Relaxed crystal structures

Cu3In3Al2As2Se6 (I-43m), relaxed in r2SCAN+rVV10:
{"group": "I-43m", "cell": {"a": 11.497}, "sites": [["Cu", "12d", 0.25, 0.5, 0], ["In", "12e", 0.2572, 0, 0], ["Al", "8c", 0.2562, 0.2562, 0.2562], ["As", "8c", 0.134, 0.134, 0.134], ["Se", "24g", 0.3677, 0.3677, 0.1152]]}

In4SnSe3S (Pa-3), relaxed in r2SCAN+rVV10:
{"group": "Pa-3", "cell": {"a": 12.633}, "sites": [["Sn", "8c", 0.0985, 0.0985, 0.0985], ["In", "8c", 0.2261, 0.2261, 0.2261], ["In", "24d", 0.4329, 0.2308, 0.469], ["S", "8c", 0.4236, 0.4236, 0.4236], ["Se", "24d", 0.2331, 0.1772, 0.4319]]}

In3GaSnSe3S (Pa-3), relaxed in r2SCAN+rVV10:
{"group": "Pa-3", "cell": {"a": 12.504}, "sites": [["Sn", "8c", 0.1047, 0.1047, 0.1047], ["Ga", "8c", 0.2273, 0.2273, 0.2273], ["In", "24d", 0.4324, 0.23, 0.466], ["S", "8c", 0.4248, 0.4248, 0.4248], ["Se", "24d", 0.2318, 0.1762, 0.4187]]}
